Relaxed surfaces of Cs2BrCl5 (P21/m)

Miller indices refer to the conventional cell with roughly a = 9.6 Å, b = 6.4 Å, c = 9.1 Å, beta = 88.1°. A slab's termination, or an adsorbate's site, needn't be the most stable one. Unless it was free, the lattice is the bulk crystal's, which may come from another functional.

A (010) slab (4 Br, 20 Cl and 8 Cs atoms), relaxed in r2SCAN:
32
Lattice="9.1003 0 0 0.2762 9.6787 0 0 0 26.0089" pbc="T T F"
Br 4.167 6.083 8.121
Cl 5.792 7.943 8.081
Cl 0.487 1.324 8.243
Cs 4.91 1.714 8.189
Cl 8.063 3.144 8.181
Cl 2.577 4.322 8.204
Cs 8.973 6.598 8.332
Cl 2.237 9.3 8.323
Cs 4.346 7.953 11.337
Cl 7.048 0.437 11.419
Cl 3.699 1.784 11.419
Cs 0.485 3.057 11.369
Br 5.316 3.688 11.397
Cl 6.873 5.442 11.385
Cl 8.77 8.449 11.445
Cl 1.222 6.567 11.472
Cl 8.154 3.112 14.537
Cl 0.606 1.23 14.564
Cl 2.503 4.237 14.624
Br 4.06 5.99 14.612
Cs 8.891 6.622 14.64
Cl 5.677 7.895 14.59
Cl 2.329 9.241 14.59
Cs 5.03 1.726 14.672
Cl 7.139 0.379 17.686
Cs 0.404 3.081 17.676
Cl 6.799 5.357 17.805
Cl 1.314 6.534 17.828
Cs 4.466 7.965 17.82
Cl 8.889 8.355 17.765
Cl 3.584 1.736 17.928
Br 5.21 3.595 17.888

A (100) slab (4 Br, 20 Cl and 8 Cs atoms), relaxed in r2SCAN:
32
Lattice="6.4193 0 0 0 9.1003 0 0 0 36.9321" pbc="T T F"
Cl 4.814 2.432 8.191
Br 4.814 3.986 9.87
Cl 1.605 1.099 10.547
Cs 4.814 9.042 10.695
Cl 4.814 5.738 11.771
Cs 1.605 4.269 11.951
Cl 1.605 8.702 12.382
Cl 4.814 2.392 13.229
Cl 1.605 7.238 14.101
Cl 4.814 0.909 14.902
Cs 4.814 5.365 15.305
Cl 1.605 3.901 15.423
Cs 1.605 0.71 16.676
Cl 4.814 8.471 16.741
Br 1.605 5.526 17.323
Cl 4.814 2.836 17.866
Cl 1.605 7.093 19.066
Br 4.814 4.402 19.609
Cl 1.605 1.457 20.191
Cs 4.814 0.119 20.256
Cl 4.814 6.028 21.509
Cs 1.605 4.564 21.627
Cl 1.605 9.019 22.03
Cl 4.814 2.691 22.831
Cl 1.605 7.537 23.703
Cl 4.814 1.226 24.55
Cs 4.814 5.66 24.981
Cl 1.605 4.191 25.161
Cs 1.605 0.887 26.237
Cl 4.814 8.83 26.385
Br 1.605 5.943 27.062
Cl 1.605 7.497 28.741

A (011) slab (4 Br, 20 Cl and 8 Cs atoms), relaxed in r2SCAN:
32
Lattice="9.6826 0 0 -0.2595 11.1335 0 0 0 26.7177" pbc="T T F"
Cl 4.015 0.766 8.325
Cl 0.81 6.213 8.44
Br 5.693 10.762 9.062
Cl 8.689 5.169 9.224
Cs 1.502 9.553 9.635
Cs 3.303 4.037 9.75
Cl 7.738 9.607 9.852
Cl 6.729 4.048 10.036
Cl 3.259 7.203 11.356
Cl 1.719 1.52 11.456
Cs 7.927 1.341 11.788
Cs 6.761 6.937 11.875
Cl 1.388 5.95 12.295
Br 3.708 0.307 12.367
Cl 9.428 4.81 13.223
Cl 5.269 10.291 13.288
Cl 4.413 4.513 13.43
Cl 0.255 9.995 13.495
Br 6.234 3.364 14.351
Cl 8.294 8.855 14.423
Cs 2.921 7.868 14.843
Cs 2.015 2.33 14.929
Cl 8.223 2.152 15.261
Cl 6.424 7.602 15.362
Cl 2.954 10.756 16.681
Cl 1.945 5.197 16.866
Cs 6.38 10.768 16.967
Cs 8.181 5.251 17.082
Cl 0.994 9.636 17.493
Br 3.989 4.042 17.655
Cl 8.873 8.592 18.278
Cl 5.927 2.905 18.393

A (001) slab (4 Br, 20 Cl and 8 Cs atoms), relaxed in r2SCAN with the first 16 atoms held:
32
Lattice="6.4193 0 0 0 9.6826 0 0 0 34.2378" pbc="T T F"
Cl 4.814 5.111 12.667
Cl 1.605 7.537 13.879
Br 4.814 3.317 14.176
Cs 1.605 1.339 14.349
Cs 4.814 7.565 15.269
Br 1.605 5.587 15.442
Cl 4.814 1.367 15.739
Cl 1.605 3.793 16.951
Cl 1.605 8.784 17.287
Cl 4.814 6.074 18.35
Cl 1.605 0.743 18.781
Cs 4.814 2.548 18.973
Cs 1.605 6.096 19.742
Cl 4.814 7.902 19.933
Cl 1.605 2.57 20.365
Cl 4.814 9.543 21.428
Cl 1.605 9.056 8.255
Cl 4.814 6.246 9.179
Cl 1.605 0.996 9.651
Cs 4.814 2.617 10.123
Cs 1.605 6.402 10.693
Cl 4.814 7.978 10.747
Cl 1.605 2.963 11.247
Cl 4.814 9.63 12.336
Cl 4.814 4.74 21.757
Cl 1.605 7.399 23.001
Br 4.814 2.94 23.326
Cs 1.605 1.154 23.426
Cs 4.814 7.196 24.166
Br 1.605 5.343 24.567
Cl 4.814 1.043 24.883
Cl 1.605 3.573 26.011
